Relaxed structures: P63/mmc Mg(0001) on Fm-3m Mg2Sn(111)

7 cells of Mg(0001) on 3 of Mg2Sn(111), with [5-4-10] along [1-21]; the film is strained by −0.7% and −0.7% in the plane and +0.5% along its normal. The learned potential PET-MAD placed the film on the substrate, for up to three pairs of terminations. DFT then relaxed up to 6 Å on each side of the interface, with the rest of the substrate held and the rest of the film rigid, and the same atoms of each slab alone.

The interface (Mg71Sn18), relaxed in r2SCAN+rVV10:
89
Lattice="0 8.2516 0 -7.1461 -4.1258 0 0 0 48" pbc="T T F"
Mg -4.762 -0.001 6.967
Mg -7.144 4.125 6.967
Mg -2.38 4.125 6.967
Sn -2.382 1.374 7.618
Sn -4.764 5.499 7.618
Sn 0 5.499 7.618
Mg -7.143 -1.377 8.706
Mg -4.761 2.749 8.706
Mg -2.379 6.875 8.706
Mg -7.143 1.374 10.59
Mg -2.379 1.374 10.59
Mg -4.761 5.5 10.59
Sn -2.382 -1.375 11.596
Sn -4.764 2.75 11.596
Sn 0 2.751 11.596
Mg -4.764 0 12.568
Mg 0 0 12.568
Mg -2.382 4.126 12.568
Mg -2.382 -1.375 14.513
Mg -4.764 2.75 14.513
Mg 0 2.751 14.513
Sn -4.764 0 15.486
Sn 0 0 15.486
Sn -2.382 4.126 15.486
Mg -4.764 -2.751 16.458
Mg -2.382 1.375 16.458
Mg 0 5.501 16.458
Mg -4.764 0 18.403
Mg 0 0 18.403
Mg -2.382 4.126 18.403
Sn -4.764 -2.751 19.376
Sn -2.382 1.375 19.376
Sn 0 5.501 19.376
Mg -2.382 -1.375 20.348
Mg -4.764 2.75 20.348
Mg 0 2.751 20.348
Mg -4.764 -2.751 22.293
Mg -2.382 1.375 22.293
Mg 0 5.501 22.293
Sn -2.382 -1.375 23.265
Sn -4.764 2.75 23.265
Sn 0 2.75 23.265
Mg -2.377 4.124 24.183
Mg -4.758 -0.003 24.295
Mg -7.141 4.123 24.268
Mg -7.103 -1.384 26.167
Mg -2.384 -1.348 26.169
Mg -4.771 2.719 26.17
Sn -2.362 4.12 27.051
Sn -4.743 -0.008 27.337
Sn -7.131 4.117 27.282
Mg -2.342 1.43 28.049
Mg -4.706 5.447 28.04
Mg -0.035 5.484 28.031
Mg -2.351 4.141 30.105
Mg -0.279 1.777 30.528
Mg -5.421 3.54 30.519
Mg -1.311 7.1 30.508
Mg -4.345 -1.722 30.788
Mg -6.415 0.586 30.806
Mg -3.38 1.228 30.836
Mg -5.743 -2.911 33.314
Mg -4.701 0.029 33.35
Mg -1.617 0.604 33.291
Mg -6.732 2.408 33.293
Mg -3.677 3.024 33.289
Mg -0.656 3.535 33.276
Mg -2.614 5.905 33.277
Mg -4.373 -1.735 35.902
Mg -6.415 0.623 35.902
Mg -3.352 1.212 35.902
Mg -0.29 1.802 35.902
Mg -5.394 3.57 35.902
Mg -2.332 4.159 35.902
Mg -1.311 7.106 35.902
Mg -5.735 -2.916 38.507
Mg -4.714 0.031 38.507
Mg -1.651 0.621 38.507
Mg -6.756 2.389 38.507
Mg -3.693 2.978 38.507
Mg -0.63 3.568 38.507
Mg -2.672 5.926 38.507
Mg -4.374 -1.736 41.133
Mg -6.416 0.622 41.133
Mg -3.354 1.211 41.133
Mg -0.291 1.8 41.133
Mg -5.395 3.569 41.133
Mg -2.333 4.158 41.133
Mg -1.312 7.105 41.133

The strained slab of P63/mmc Mg(0001) alone (Mg35), relaxed in r2SCAN+rVV10:
35
Lattice="0 8.2516 0 -7.1461 -4.1258 0 0 0 24" pbc="T T F"
Mg -4.367 -1.765 6.728
Mg -6.409 0.592 6.728
Mg -3.346 1.182 6.727
Mg -0.284 1.771 6.728
Mg -5.388 3.539 6.729
Mg -2.326 4.129 6.728
Mg -1.305 7.076 6.728
Mg -5.713 -2.919 9.401
Mg -4.692 0.028 9.401
Mg -1.63 0.617 9.401
Mg -6.734 2.385 9.402
Mg -3.671 2.975 9.401
Mg -0.609 3.564 9.401
Mg -2.65 5.922 9.402
Mg -4.364 -1.748 11.997
Mg -6.406 0.61 11.997
Mg -3.343 1.199 11.997
Mg -0.281 1.789 11.997
Mg -5.385 3.557 11.997
Mg -2.322 4.146 11.997
Mg -1.302 7.093 11.997
Mg -5.726 -2.928 14.602
Mg -4.705 0.019 14.602
Mg -1.642 0.608 14.602
Mg -6.746 2.376 14.602
Mg -3.684 2.966 14.602
Mg -0.621 3.555 14.602
Mg -2.663 5.913 14.602
Mg -4.365 -1.749 17.228
Mg -6.407 0.609 17.228
Mg -3.344 1.198 17.228
Mg -0.282 1.788 17.228
Mg -5.386 3.556 17.228
Mg -2.324 4.145 17.228
Mg -1.303 7.092 17.228
